Relaxed point defects in SrWO4 (I41/a)

Each is one defect in a periodic cell, named by the atoms that it adds and removes. Nearby atoms may have rearranged, and its site needn't be the most stable one. Unless it was free, the lattice is the bulk crystal's, which may come from another functional.

O in place of one W atom (O41Sr10W9, charge -4), loosely relaxed in r2SCAN+rVV10:
60
Lattice="-8.1062 -2.7021 5.9199 -8.1062 -2.7021 -5.9199 2.7021 -8.1062 5.9199" pbc="T T T"
O -6.119 -2.916 -3.451
O -7.293 -5.411 -2.402
Sr -5.418 -6.849 -1.541
W -8.032 -4.052 -1.496
O -4.102 -4.838 -0.553
O -6.799 -8.752 -0.501
O -6.784 -3.27 -0.492
O -9.3 -4.733 -0.441
O -14.584 -4.908 -0.325
O -3.926 -2.157 0.445
O -9.38 -7.451 0.54
O -4.131 -7.511 0.504
O -6.802 -6.029 0.498
O -12.098 -5.918 0.605
O -1.464 -0.677 0.604
W -13.473 -6.817 1.344
Sr -10.866 -9.456 1.351
Sr -5.37 -9.538 1.466
W -8.055 -6.784 1.533
W -2.858 -6.789 1.529
Sr -10.795 -4.003 1.472
Sr -5.427 -4.049 1.591
W -2.748 -1.428 1.604
O -8.853 -10.753 2.349
O -7.359 -8.163 2.425
O -12.776 -8.071 2.422
O -1.89 -8.033 2.409
O -8.805 -5.478 2.51
O -3.446 -5.371 2.451
O -1.703 -2.616 2.506
O -6.655 -2.635 3.078
O -4.484 -7.868 3.188
O -4.167 -2.413 3.166
O -10.077 -8.024 3.423
O -11.605 -10.782 3.465
O -6.124 -10.837 3.497
O -6.057 -5.648 3.504
O -11.553 -5.48 3.475
O -0.857 -5.406 3.498
W -10.956 -12.33 4.148
W 0.101 -6.752 4.282
Sr -2.693 -9.39 4.411
Sr -8.204 -9.54 4.482
W -10.854 -6.785 4.46
Sr -7.999 -4.096 4.47
Sr -2.683 -3.959 4.453
W -5.236 -6.926 4.618
O -9.59 -11.562 5.182
O -6.795 -7.547 5.259
O -1.23 -7.421 5.299
O -9.555 -6.063 5.453
O -4.378 -5.514 5.548
O -4.156 -8.028 5.749
O -9.791 -8.729 6.338
O -6.831 -4.861 6.505
O -7.194 -9.93 6.709
Sr -8.102 -6.92 7.353
O -6.119 -9.557 7.598
O -6.671 -8.611 8.581
O -7.378 -10.998 9.519

O in place of one W atom (O41Sr10W9, charge -6), loosely relaxed in r2SCAN+rVV10:
60
Lattice="-8.1062 -2.7021 5.9199 -8.1062 -2.7021 -5.9199 2.7021 -8.1062 5.9199" pbc="T T T"
O -6.09 -2.779 -3.584
O -7.562 -5.243 -2.255
Sr -5.556 -6.696 -1.438
W -8.292 -3.864 -1.233
O -6.73 -3.225 -0.601
O -4.026 -4.741 -0.472
O -6.981 -8.612 -0.357
O -9.175 -5.251 -0.246
O -3.82 -2.088 0.359
O -1.327 -0.59 0.476
O -9.56 -7.649 0.587
O -3.982 -7.396 0.576
O -6.721 -5.995 0.633
O -12.117 -5.895 0.586
W -13.484 -6.797 1.343
Sr -10.975 -9.545 1.44
Sr -5.373 -9.424 1.434
W -8.194 -6.756 1.365
Sr -10.763 -4.026 1.374
W -2.623 -1.333 1.448
W -2.69 -6.701 1.583
Sr -5.44 -4.007 1.577
O -8.958 -10.885 2.348
O -1.963 -8.179 2.333
O -7.489 -8.046 2.384
O -3.574 -5.389 2.441
O -1.965 -2.695 2.396
O -12.843 -7.988 2.524
O -8.865 -5.536 2.502
O -7.018 -2.434 2.808
O -6.277 -11.029 3.238
O -1.191 -5.715 3.204
O -4.702 -7.922 3.285
O -10.123 -8.026 3.48
O -11.533 -5.433 3.469
O -4.459 -2.767 3.526
O -11.671 -10.561 3.639
O -6.096 -5.576 3.687
W -10.97 -12.206 4.092
W 0.204 -6.622 4.131
Sr -8.179 -9.555 4.374
Sr -2.696 -9.35 4.41
Sr -7.993 -4.089 4.415
W -10.818 -6.72 4.473
Sr -2.726 -4.118 4.496
W -5.345 -6.946 4.712
O -9.66 -11.489 5.145
O -1.132 -7.425 5.167
O -12.047 -12.906 5.407
O -6.873 -7.614 5.399
O -9.483 -5.996 5.433
O -4.463 -5.547 5.711
O -6.689 -10.848 5.787
O -4.182 -8.015 5.76
O -9.592 -8.7 6.361
O -6.886 -4.783 6.517
Sr -8.108 -6.787 7.524
O -3.374 -9.753 7.922
O -6.801 -8.211 8.943
O -7.244 -10.873 9.381

O in place of one W atom (O41Sr10W9, charge -8, atomic moments summing to 1.8 μB), loosely relaxed in r2SCAN+rVV10:
60
Lattice="-8.1062 -2.7021 5.9199 -8.1062 -2.7021 -5.9199 2.7021 -8.1062 5.9199" pbc="T T T"
O -6.112 -2.782 -3.51
O -9.035 -3.037 -2.683
O -7.361 -5.288 -2.342
Sr -5.48 -6.694 -1.383
W -8.134 -3.943 -1.329
O -6.634 -3.213 -0.638
O -4.013 -4.708 -0.508
O -7.025 -8.552 -0.259
O -9.117 -5.152 -0.321
O -12.159 -5.864 0.537
O -3.915 -2.051 0.512
O -9.621 -7.552 0.596
O -4.002 -7.426 0.598
O -1.401 -0.678 0.582
O -6.621 -5.889 0.666
W -8.132 -6.745 1.306
Sr -10.85 -9.469 1.381
W -13.483 -6.759 1.377
Sr -10.707 -3.989 1.4
Sr -5.455 -9.434 1.504
W -2.693 -6.707 1.629
Sr -5.429 -3.944 1.565
W -2.667 -1.383 1.668
O -8.894 -10.696 2.326
O -1.912 -8.203 2.33
O -7.423 -8.06 2.395
O -3.586 -5.333 2.421
O -1.826 -2.834 2.387
O -12.764 -7.971 2.503
O -8.863 -5.502 2.477
O -6.645 -2.604 3.113
O -1.17 -5.7 3.214
O -4.58 -7.944 3.339
O -4.171 -2.356 3.278
O -11.669 -10.733 3.495
O -10.15 -8.079 3.473
O -11.521 -5.383 3.467
O -6.042 -5.623 3.747
W -10.991 -12.256 4.196
W 0.188 -6.584 4.214
Sr -8.238 -9.464 4.355
Sr -2.613 -9.312 4.435
W -10.795 -6.715 4.427
Sr -8.007 -4.116 4.431
Sr -2.705 -4.069 4.445
W -5.27 -6.977 4.755
O -9.636 -11.457 5.202
O -1.217 -7.325 5.206
O -6.812 -7.625 5.436
O -9.447 -6.049 5.396
O -11.983 -12.905 5.61
O -6.54 -10.63 5.605
O -4.355 -5.582 5.68
O -4.151 -8.078 5.869
O -9.571 -8.697 6.398
O -6.833 -4.815 6.534
O -6.224 -10.569 7.04
Sr -8.049 -6.863 7.503
O -6.769 -8.209 9.051
O -7.268 -10.861 9.568

O in place of one W atom (O41Sr10W9, charge +3, atomic moments summing to 2.6 μB), loosely relaxed in r2SCAN+rVV10:
60
Lattice="-8.1062 -2.7021 5.9199 -8.1062 -2.7021 -5.9199 2.7021 -8.1062 5.9199" pbc="T T T"
O -6.218 -2.779 -3.456
O -7.507 -5.434 -2.524
Sr -5.547 -6.621 -1.504
W -8.144 -4.078 -1.536
O -6.769 -3.412 -0.612
O -3.875 -4.968 -0.526
O -9.434 -4.78 -0.511
O -6.737 -8.668 -0.412
O -3.801 -7.76 0.278
O -9.394 -7.579 0.448
O -6.859 -6.025 0.48
O -12.243 -5.937 0.451
O -4.146 -2.137 0.518
Sr -5.36 -4.206 1.296
W -2.593 -6.797 1.366
W -2.826 -1.318 1.369
Sr -10.896 -9.461 1.491
W -8.134 -6.806 1.465
W -13.499 -6.713 1.471
Sr -10.735 -4.055 1.49
Sr -5.416 -9.462 1.556
O -3.352 -5.538 2.357
O -2.068 -2.578 2.361
O -9.006 -10.968 2.459
O -12.778 -8.027 2.457
O -7.31 -8.037 2.46
O -1.813 -7.95 2.459
O -8.851 -5.492 2.454
O -5.994 -2.379 3.025
O -6.228 -10.925 3.379
O -9.947 -7.978 3.391
O -4.596 -7.998 3.379
O -11.683 -5.538 3.39
O -6.011 -5.382 3.399
O -11.753 -10.629 3.557
O -0.629 -5.635 3.608
O -4.786 -2.471 3.62
Sr -2.809 -9.482 4.415
Sr -8.015 -9.441 4.415
W -10.817 -6.759 4.364
W -5.382 -6.741 4.388
Sr -7.978 -4.205 4.42
Sr -2.713 -4.057 4.48
W -11.119 -11.758 4.764
W 0.287 -7.166 4.76
O -6.768 -7.397 5.302
O -4.095 -6.036 5.415
O -9.658 -5.85 5.401
O -12.201 -12.959 5.51
O -9.531 -11.287 5.459
O -1.301 -7.629 5.451
O 1.078 -8.463 6.199
O -6.353 -10.115 6.406
O -4.49 -8.788 6.381
O -9.385 -8.676 6.433
O -6.667 -4.794 6.407
O -5.41 -9.451 7.133
Sr -8.167 -6.615 7.221
O -7.524 -8.451 8.939
O -7.183 -11.007 9.484

O in place of one W atom (O41Sr10W9, charge +1, atomic moments summing to 0.9 μB), loosely relaxed in r2SCAN+rVV10:
60
Lattice="-8.1062 -2.7021 5.9199 -8.1062 -2.7021 -5.9199 2.7021 -8.1062 5.9199" pbc="T T T"
O -6.217 -2.789 -3.426
O -7.437 -5.332 -2.506
Sr -5.552 -6.733 -1.489
W -8.108 -4.034 -1.475
O -3.933 -4.895 -0.603
O -9.384 -4.783 -0.458
O -6.741 -3.358 -0.544
O -6.817 -8.809 -0.404
O -9.408 -7.553 0.51
O -3.976 -7.501 0.529
O -12.229 -5.965 0.511
O -6.876 -6.043 0.484
O -4.025 -2.117 0.461
O -1.434 -0.623 0.533
Sr -5.306 -4.225 1.335
Sr -10.873 -9.504 1.473
W -8.143 -6.784 1.51
W -2.655 -6.76 1.482
W -13.492 -6.737 1.515
Sr -10.767 -4.02 1.478
W -2.764 -1.356 1.478
Sr -5.412 -9.46 1.565
O -8.989 -10.907 2.466
O -12.775 -8.071 2.479
O -7.316 -8.033 2.485
O -1.83 -8.011 2.476
O -3.357 -5.46 2.489
O -8.856 -5.449 2.477
O -2.065 -2.65 2.494
O -6.155 -2.551 2.944
O -9.975 -8 3.333
O -11.666 -5.52 3.333
O -6.085 -5.494 3.42
O -0.707 -5.426 3.405
O -4.715 -2.681 3.398
O -6.222 -10.88 3.468
O -4.6 -8.036 3.464
O -11.718 -10.684 3.573
W -10.821 -6.76 4.312
W -10.97 -12.052 4.419
Sr -8.099 -9.451 4.425
Sr -2.733 -9.471 4.433
W 0.145 -6.874 4.414
Sr -7.972 -4.092 4.432
W -5.419 -6.789 4.456
Sr -2.714 -4.058 4.514
O -9.545 -11.438 5.317
O -1.276 -7.488 5.317
O -9.604 -5.923 5.319
O -6.806 -7.454 5.368
O -12.112 -12.821 5.524
O -4.144 -6.024 5.465
O -4.51 -8.728 6.338
O -6.312 -10.143 6.38
O -9.503 -8.703 6.382
O -6.649 -4.777 6.408
O -5.4 -9.441 7.095
Sr -8.227 -6.593 7.254
O -7.38 -8.276 8.853
O -7.213 -10.95 9.496

O in place of one W atom (O41Sr10W9, charge -1, atomic moments summing to 0.8 μB), loosely relaxed in r2SCAN+rVV10:
60
Lattice="-8.1062 -2.7021 5.9199 -8.1062 -2.7021 -5.9199 2.7021 -8.1062 5.9199" pbc="T T T"
O -6.166 -2.788 -3.434
O -7.331 -5.307 -2.476
Sr -5.464 -6.828 -1.504
W -8.048 -4.028 -1.45
O -3.998 -4.87 -0.482
O -9.335 -4.81 -0.472
O -6.718 -3.258 -0.539
O -6.871 -8.702 -0.356
O -3.934 -7.574 0.429
O -9.45 -7.45 0.529
O -6.813 -5.988 0.497
O -12.263 -5.936 0.503
O -4.015 -2.081 0.464
O -1.36 -0.629 0.54
W -2.691 -6.761 1.44
Sr -5.393 -9.482 1.483
Sr -10.741 -9.434 1.472
W -13.488 -6.772 1.51
W -8.092 -6.791 1.476
Sr -10.753 -4.099 1.544
Sr -5.417 -4.076 1.469
W -2.702 -1.359 1.458
O -7.513 -2.69 2.178
O -7.371 -8.115 2.428
O -1.888 -8.031 2.418
O -3.461 -5.461 2.387
O -8.849 -10.88 2.458
O -12.707 -8.049 2.502
O -8.816 -5.537 2.529
O -1.98 -2.644 2.466
O -4.654 -7.98 3.331
O -11.591 -10.858 3.446
O -11.612 -5.54 3.434
O -4.715 -2.596 3.415
O -6.15 -10.86 3.501
O -10.008 -8.055 3.494
O -0.916 -5.437 3.473
O -6.045 -5.495 3.587
W 0.138 -6.711 4.328
W -10.826 -12.123 4.445
Sr -2.689 -9.344 4.421
Sr -2.728 -4.024 4.437
Sr -8.069 -9.477 4.461
W -10.832 -6.789 4.453
Sr -8.058 -4.122 4.46
W -5.347 -6.863 4.56
O -6.833 -7.52 5.331
O -1.209 -7.424 5.322
O -12.123 -12.929 5.383
O -9.492 -11.402 5.413
O -9.605 -5.959 5.458
O -4.109 -5.811 5.478
O -4.244 -7.962 5.95
O -9.525 -8.692 6.364
O -6.687 -4.831 6.474
O -6.475 -10.401 6.592
O -5.493 -9.867 7.372
Sr -8.133 -6.777 7.389
O -6.875 -8.341 8.837
O -7.312 -10.92 9.509

O in place of one W atom (O41Sr10W9, charge -3, atomic moments summing to 0.9 μB), loosely relaxed in r2SCAN+rVV10:
60
Lattice="-8.1062 -2.7021 5.9199 -8.1062 -2.7021 -5.9199 2.7021 -8.1062 5.9199" pbc="T T T"
O -6.116 -2.876 -3.508
O -7.364 -5.338 -2.439
Sr -5.431 -6.839 -1.477
W -8.056 -4.022 -1.456
O -9.357 -4.793 -0.491
O -4.048 -4.826 -0.524
O -6.719 -3.278 -0.541
O -6.999 -8.574 -0.253
O -3.853 -7.492 0.493
O -9.492 -7.446 0.499
O -6.807 -5.962 0.489
O -12.285 -5.776 0.458
O -3.98 -2.108 0.467
O -1.298 -0.622 0.538
Sr -10.807 -9.481 1.336
W -8.066 -6.866 1.413
W -13.459 -6.828 1.367
W -2.676 -1.32 1.426
Sr -5.336 -9.422 1.493
Sr -10.74 -4.094 1.542
Sr -5.451 -4.102 1.501
W -2.665 -6.738 1.623
O -7.596 -2.775 2.162
O -3.521 -5.325 2.347
O -8.835 -10.86 2.438
O -1.904 -8.198 2.379
O -7.365 -8.146 2.438
O -12.708 -8.019 2.488
O -8.79 -5.625 2.483
O -1.963 -2.585 2.475
O -4.521 -7.795 3.26
O -1.233 -5.738 3.345
O -11.562 -10.862 3.429
O -11.529 -5.516 3.443
O -4.735 -2.586 3.391
O -6.117 -10.819 3.495
O -10.047 -8.119 3.497
O -6.021 -5.528 3.657
W 0.171 -6.627 4.25
W -10.802 -12.115 4.443
Sr -2.664 -9.347 4.425
W -10.825 -6.812 4.447
Sr -8.038 -4.186 4.443
Sr -2.788 -4.031 4.421
Sr -8.068 -9.447 4.469
W -5.239 -6.894 4.707
O -9.428 -11.387 5.34
O -12.14 -12.884 5.367
O -6.804 -7.53 5.365
O -1.111 -7.453 5.366
O -9.576 -6.038 5.476
O -4.341 -5.528 5.677
O -4.178 -8.036 5.802
O -9.534 -8.753 6.443
O -6.474 -10.394 6.546
O -6.822 -4.827 6.524
O -5.491 -9.908 7.353
Sr -8.116 -6.881 7.491
O -6.827 -8.273 9.02
O -7.296 -10.893 9.524

O in place of one W atom (O41Sr10W9, charge -5, atomic moments summing to 0.8 μB), loosely relaxed in r2SCAN+rVV10:
60
Lattice="-8.1062 -2.7021 5.9199 -8.1062 -2.7021 -5.9199 2.7021 -8.1062 5.9199" pbc="T T T"
O -6.094 -2.757 -3.574
O -7.562 -5.241 -2.276
Sr -5.566 -6.699 -1.475
W -8.281 -3.862 -1.233
O -6.707 -3.257 -0.604
O -4.026 -4.775 -0.495
O -6.98 -8.614 -0.357
O -9.176 -5.244 -0.26
O -3.875 -2.101 0.393
O -12.167 -5.842 0.542
O -1.342 -0.602 0.502
O -9.556 -7.631 0.55
O -3.934 -7.409 0.575
O -6.714 -6.028 0.602
W -8.188 -6.77 1.346
Sr -10.916 -9.506 1.394
W -13.473 -6.773 1.372
Sr -10.706 -4.029 1.421
Sr -5.397 -9.401 1.466
Sr -5.436 -4.131 1.512
W -2.663 -1.329 1.455
W -2.652 -6.703 1.604
O -1.925 -8.187 2.345
O -8.991 -10.912 2.41
O -7.483 -8.056 2.368
O -3.547 -5.366 2.424
O -2.019 -2.679 2.426
O -12.796 -7.969 2.529
O -8.847 -5.554 2.495
O -7.188 -2.418 2.625
O -1.199 -5.731 3.233
O -6.257 -11 3.256
O -4.66 -7.894 3.306
O -10.098 -8.051 3.478
O -11.527 -5.454 3.459
O -4.618 -2.693 3.461
O -11.669 -10.609 3.569
O -6.067 -5.555 3.691
W 0.21 -6.639 4.144
W -10.914 -12.112 4.237
Sr -8.101 -9.499 4.392
Sr -2.699 -9.354 4.415
Sr -8.02 -4.162 4.446
W -10.818 -6.748 4.46
Sr -2.747 -4.081 4.471
W -5.31 -6.927 4.734
O -9.625 -11.428 5.247
O -1.115 -7.449 5.197
O -12.091 -12.863 5.373
O -6.862 -7.56 5.404
O -9.512 -6.009 5.449
O -4.405 -5.546 5.704
O -6.659 -10.845 5.802
O -4.2 -8.037 5.81
O -9.56 -8.711 6.379
O -6.851 -4.765 6.525
Sr -8.118 -6.778 7.539
O -3.553 -9.875 7.814
O -6.803 -8.244 8.931
O -7.205 -10.888 9.415

Sr in place of one O atom (O39Sr11W10, charge +2), relaxed in r2SCAN+rVV10:
60
Lattice="-8.1062 -2.7021 5.9199 -8.1062 -2.7021 -5.9199 2.7021 -8.1062 5.9199" pbc="T T T"
O -6.23 -2.862 -3.317
O -7.391 -5.395 -2.45
W -8.068 -4.029 -1.539
Sr -5.439 -6.742 -1.393
O -3.843 -4.93 -0.654
O -6.848 -8.686 -0.485
O -6.768 -3.363 -0.465
O -9.278 -4.677 -0.374
O -9.42 -7.584 0.449
O -3.945 -7.491 0.55
O -12.329 -5.983 0.514
O -3.929 -2.086 0.475
O -1.39 -0.563 0.619
O -6.972 -5.982 0.664
Sr -4.871 -4.138 1.335
Sr -10.785 -9.456 1.422
Sr -11.046 -4.078 1.441
Sr -5.341 -9.454 1.478
W -2.728 -1.303 1.544
W -8.194 -6.941 1.564
W -13.507 -6.798 1.591
W -2.653 -6.821 1.58
Sr -7.844 -3.777 1.707
O -7.286 -8.189 2.439
O -8.957 -10.87 2.523
O -1.923 -8.155 2.526
O -12.651 -8.043 2.547
O -2.008 -2.609 2.546
O -8.984 -5.64 2.585
O -3.386 -5.498 2.566
O -9.876 -8.031 3.284
O -6.198 -5.224 3.289
O -4.811 -2.615 3.292
O -11.698 -10.855 3.383
O -6.184 -10.859 3.442
O -4.622 -7.896 3.363
O -0.815 -5.64 3.419
O -11.633 -5.493 3.389
W -10.896 -12.136 4.339
W -10.75 -6.787 4.259
W -5.446 -6.581 4.264
W 0.107 -6.842 4.374
Sr -8.095 -9.476 4.46
Sr -2.719 -9.437 4.488
Sr -2.709 -4.028 4.498
Sr -8.147 -4.205 4.787
O -6.81 -7.284 5.163
O -12.173 -12.933 5.31
O -9.59 -11.433 5.347
O -1.125 -7.617 5.404
O -9.599 -6.064 5.415
O -4.247 -5.881 5.385
O -4.059 -8.535 6.387
O -6.629 -10.124 6.481
O -9.489 -8.805 6.485
O -6.709 -4.881 6.589
W -5.546 -8.941 7.284
Sr -8.217 -6.785 7.446
O -6.324 -8.005 8.585
O -7.124 -10.849 9.347

Sr in place of one O atom (O39Sr11W10, charge -2, atomic moments summing to 1.8 μB), loosely relaxed in r2SCAN+rVV10:
60
Lattice="-8.1062 -2.7021 5.9199 -8.1062 -2.7021 -5.9199 2.7021 -8.1062 5.9199" pbc="T T T"
O -6.315 -2.905 -3.444
O -7.348 -5.569 -2.547
W -8.134 -4.065 -1.863
Sr -5.464 -6.59 -1.353
O -6.727 -3.462 -0.753
O -3.73 -4.799 -0.723
O -9.517 -4.551 -0.657
O -7.187 -8.554 -0.075
O -12.396 -6.001 0.426
O -3.783 -2.133 0.446
O -9.619 -7.409 0.504
O -1.339 -0.509 0.532
O -4.029 -7.362 0.576
O -6.899 -5.948 0.659
Sr -8.112 -3.882 1.209
Sr -5.053 -4.075 1.293
Sr -11.167 -4.048 1.308
Sr -10.837 -9.444 1.384
Sr -5.388 -9.346 1.487
W -8.169 -7.015 1.534
W -13.599 -6.837 1.458
W -2.627 -1.268 1.5
W -2.694 -6.766 1.588
O -8.884 -10.784 2.378
O -2.023 -8.198 2.44
O -12.734 -8.05 2.433
O -3.409 -5.366 2.475
O -9.023 -5.676 2.644
O -1.777 -2.442 2.574
O -7.057 -7.886 2.738
O -9.836 -8.075 3.275
O -11.607 -5.45 3.341
O -4.638 -2.64 3.265
O -11.778 -10.645 3.419
O -6.174 -10.638 3.401
O -4.466 -7.914 3.376
O -0.937 -5.672 3.391
O -6.167 -5.262 3.383
W -11.09 -12.254 4.162
W -10.596 -6.697 4.181
W -5.5 -6.712 4.249
W 0.104 -6.729 4.437
Sr -2.714 -3.966 4.432
Sr -8.062 -9.53 4.482
Sr -2.717 -9.491 4.505
Sr -8.146 -4.147 4.57
O -9.779 -11.341 5.123
O -6.679 -7.499 5.324
O -12.221 -12.967 5.366
O -1.243 -7.512 5.354
O -9.451 -6.067 5.406
O -4.276 -5.994 5.35
O -6.768 -4.958 6.445
O -9.489 -8.837 6.483
O -3.798 -8.935 6.721
O -6.459 -9.862 6.993
Sr -7.876 -7.122 7.462
W -5.008 -9.141 8.054
O -6.382 -8.46 9.256
O -7.359 -10.927 9.565

Sr in place of one O atom (O39Sr11W10, charge +3, atomic moments summing to 0.9 μB), loosely relaxed in r2SCAN+rVV10:
60
Lattice="-8.1062 -2.7021 5.9199 -8.1062 -2.7021 -5.9199 2.7021 -8.1062 5.9199" pbc="T T T"
O -6.262 -2.899 -3.322
O -7.454 -5.353 -2.395
Sr -5.511 -6.785 -1.467
W -8.081 -3.994 -1.426
O -3.878 -5.068 -0.646
O -6.83 -8.74 -0.52
O -6.793 -3.277 -0.368
O -9.302 -4.691 -0.332
O -3.949 -2.195 0.375
O -12.378 -6.085 0.512
O -3.788 -7.724 0.551
O -9.298 -7.465 0.556
O -6.796 -5.91 0.551
O -1.347 -0.755 0.706
Sr -4.928 -4.223 1.286
Sr -10.966 -4.191 1.446
Sr -5.419 -9.526 1.508
Sr -10.764 -9.411 1.459
W -2.836 -1.352 1.49
W -13.56 -6.864 1.607
W -8.048 -6.689 1.565
W -2.691 -6.965 1.716
Sr -0.391 -3.953 1.693
Sr -7.72 -3.07 1.949
O -9.019 -10.865 2.434
O -7.189 -7.929 2.522
O -8.812 -5.314 2.493
O -1.707 -8.162 2.612
O -12.651 -8.048 2.588
O -2.329 -2.674 2.596
O -3.583 -5.643 2.711
O -5.354 -2.501 3.029
O -4.343 -8.032 3.231
O -9.862 -7.96 3.282
O -6.204 -5.206 3.301
O -11.6 -5.517 3.426
O -0.827 -5.613 3.514
O -6.227 -10.844 3.55
O -11.699 -10.717 3.565
W -5.128 -6.519 3.945
W -10.801 -6.844 4.316
W -11.002 -12.137 4.368
Sr -8.25 -9.548 4.391
W 0.086 -6.885 4.398
Sr -2.688 -9.507 4.467
Sr -2.675 -4.076 4.633
Sr -8.116 -4.334 4.798
O -6.435 -7.444 5.12
O -9.472 -11.686 5.204
O -12.265 -12.976 5.335
O -9.591 -6.163 5.444
O -4.103 -6.098 5.4
O -1.06 -7.716 5.491
O -6.65 -9.963 6.42
O -9.605 -8.821 6.631
O -4.055 -8.79 6.645
W -5.78 -8.39 6.573
O -6.722 -5.042 6.63
O -6.31 -7.778 8.142
O -7.024 -10.755 9.326

Sr in place of one O atom (O39Sr11W10, charge +1, atomic moments summing to 0.9 μB), loosely relaxed in r2SCAN+rVV10:
60
Lattice="-8.1062 -2.7021 5.9199 -8.1062 -2.7021 -5.9199 2.7021 -8.1062 5.9199" pbc="T T T"
O -6.248 -2.878 -3.324
O -7.356 -5.409 -2.531
W -8.05 -4.043 -1.624
Sr -5.462 -6.759 -1.404
O -3.84 -4.915 -0.64
O -9.267 -4.707 -0.478
O -6.741 -3.414 -0.54
O -6.883 -8.671 -0.421
O -9.432 -7.567 0.482
O -12.312 -5.977 0.528
O -3.897 -2.078 0.456
O -3.971 -7.466 0.554
O -1.356 -0.557 0.61
O -6.977 -6 0.685
Sr -4.923 -4.098 1.342
Sr -10.784 -9.477 1.403
Sr -5.344 -9.432 1.474
Sr -11.034 -4.033 1.452
W -2.69 -1.305 1.528
W -8.201 -6.942 1.601
W -13.507 -6.802 1.575
W -2.681 -6.788 1.582
Sr -7.927 -3.757 1.578
O -8.921 -10.875 2.51
O -7.289 -8.187 2.479
O -12.677 -8.074 2.517
O -1.957 -8.142 2.502
O -1.965 -2.617 2.52
O -8.993 -5.62 2.598
O -3.441 -5.477 2.561
O -9.868 -8.018 3.292
O -6.202 -5.251 3.313
O -4.765 -2.595 3.303
O -6.181 -10.853 3.396
O -11.639 -10.753 3.44
O -4.619 -7.903 3.38
O -0.903 -5.61 3.424
O -11.64 -5.509 3.391
W -10.888 -12.11 4.327
W -10.735 -6.776 4.278
W 0.127 -6.782 4.336
W -5.436 -6.592 4.294
Sr -8.05 -9.502 4.517
Sr -2.714 -9.42 4.494
Sr -2.702 -4.015 4.487
Sr -8.134 -4.155 4.73
O -6.784 -7.312 5.202
O -12.154 -12.894 5.325
O -9.578 -11.442 5.348
O -1.108 -7.565 5.369
O -9.573 -6.036 5.416
O -4.223 -5.876 5.393
O -4.036 -8.592 6.397
O -6.696 -10.187 6.547
O -9.53 -8.774 6.469
O -6.69 -4.866 6.532
W -5.504 -8.967 7.384
Sr -8.146 -6.844 7.423
O -6.457 -8.223 8.773
O -7.194 -10.896 9.392

Sr in place of one O atom (O39Sr11W10, charge -1, atomic moments summing to 0.9 μB), loosely relaxed in r2SCAN+rVV10:
60
Lattice="-8.1062 -2.7021 5.9199 -8.1062 -2.7021 -5.9199 2.7021 -8.1062 5.9199" pbc="T T T"
O -6.216 -2.835 -3.486
O -7.314 -5.551 -2.56
W -8.208 -4.118 -1.867
Sr -5.463 -6.624 -1.352
O -6.828 -3.429 -0.769
O -9.567 -4.592 -0.613
O -3.865 -4.829 -0.524
O -7.092 -8.531 -0.194
O -12.336 -6.073 0.444
O -9.52 -7.492 0.51
O -3.755 -2.151 0.477
O -1.343 -0.521 0.515
O -4.061 -7.403 0.592
O -6.939 -5.883 0.604
Sr -8.212 -3.696 1.176
Sr -11.269 -4.088 1.322
Sr -10.787 -9.44 1.443
Sr -5.127 -3.997 1.387
Sr -5.371 -9.407 1.451
W -13.564 -6.855 1.489
W -8.12 -6.927 1.471
W -2.602 -1.276 1.527
W -2.732 -6.748 1.575
O -8.892 -10.811 2.4
O -7.285 -8.097 2.526
O -2.055 -8.146 2.47
O -12.706 -8.04 2.508
O -8.894 -5.648 2.503
O -3.479 -5.405 2.522
O -1.742 -2.448 2.606
O -6.218 -10.709 3.334
O -4.593 -2.642 3.326
O -11.753 -10.643 3.435
O -9.943 -8.069 3.422
O -4.576 -7.943 3.387
O -0.911 -5.664 3.372
O -11.557 -5.496 3.409
O -6.164 -5.307 3.352
W -11.07 -12.25 4.177
W -5.416 -6.655 4.307
W -10.724 -6.769 4.372
W 0.149 -6.74 4.374
Sr -2.682 -3.993 4.426
Sr -8.06 -9.549 4.517
Sr -2.722 -9.492 4.514
Sr -8.148 -4.187 4.585
O -9.789 -11.343 5.18
O -6.724 -7.428 5.209
O -12.221 -12.996 5.333
O -1.167 -7.515 5.326
O -9.47 -6.079 5.44
O -4.188 -5.983 5.42
O -9.536 -8.795 6.469
O -6.727 -4.967 6.452
O -3.727 -8.878 6.695
O -6.426 -9.664 6.87
Sr -7.821 -7.159 7.443
W -4.959 -9.061 8.013
O -6.358 -8.421 9.176
O -7.298 -10.924 9.458

Sr in place of one W atom (O40Sr11W9, charge -4), relaxed in r2SCAN+rVV10:
60
Lattice="-8.1062 -2.7021 5.9199 -8.1062 -2.7021 -5.9199 2.7021 -8.1062 5.9199" pbc="T T T"
O -6.1 -2.726 -3.471
O -7.385 -5.078 -2.176
Sr -5.496 -6.678 -1.463
W -8.275 -3.821 -1.175
O -4.01 -4.765 -0.495
O -6.874 -8.628 -0.409
O -9.298 -5.134 -0.367
O -6.819 -3.105 -0.322
O -9.413 -7.581 0.514
O -4.029 -7.452 0.504
O -12.201 -5.93 0.514
O -3.921 -2.105 0.454
O -1.373 -0.655 0.504
O -6.731 -5.995 0.618
Sr -10.783 -9.437 1.35
Sr -10.831 -4.074 1.351
Sr -5.403 -9.459 1.477
W -8.111 -6.785 1.452
W -2.731 -6.751 1.503
W -13.504 -6.727 1.451
W -2.672 -1.357 1.502
Sr -5.383 -4.078 1.603
O -8.865 -10.784 2.337
O -1.94 -8.131 2.337
O -7.409 -8.085 2.449
O -3.527 -5.448 2.44
O -1.876 -2.66 2.44
O -12.757 -7.976 2.499
O -8.859 -5.537 2.501
O -6.802 -2.684 2.951
O -11.757 -10.876 3.274
O -1.081 -5.565 3.323
O -4.322 -2.542 3.319
O -6.233 -10.929 3.364
O -10.097 -8.065 3.449
O -4.574 -7.987 3.363
O -11.518 -5.447 3.449
O -6.128 -5.736 3.743
W -11.039 -12.329 4.129
W 0.232 -6.587 4.131
Sr -8.181 -9.548 4.416
Sr -2.625 -9.369 4.417
W -10.807 -6.756 4.437
Sr -2.702 -4.053 4.437
Sr -8.015 -4.131 4.457
W -5.234 -6.989 4.744
O -9.784 -11.436 5.129
O -1.022 -7.479 5.133
O -9.499 -6.046 5.427
O -12.037 -12.989 5.51
O -6.686 -7.705 5.601
O -4.214 -5.674 5.553
O -6.732 -10.761 5.923
O -4.071 -8.154 5.922
O -9.587 -8.706 6.375
O -6.778 -4.814 6.536
Sr -5.403 -9.456 7.398
Sr -8.124 -6.731 7.525
O -6.707 -8.127 8.872
O -7.158 -10.743 9.196
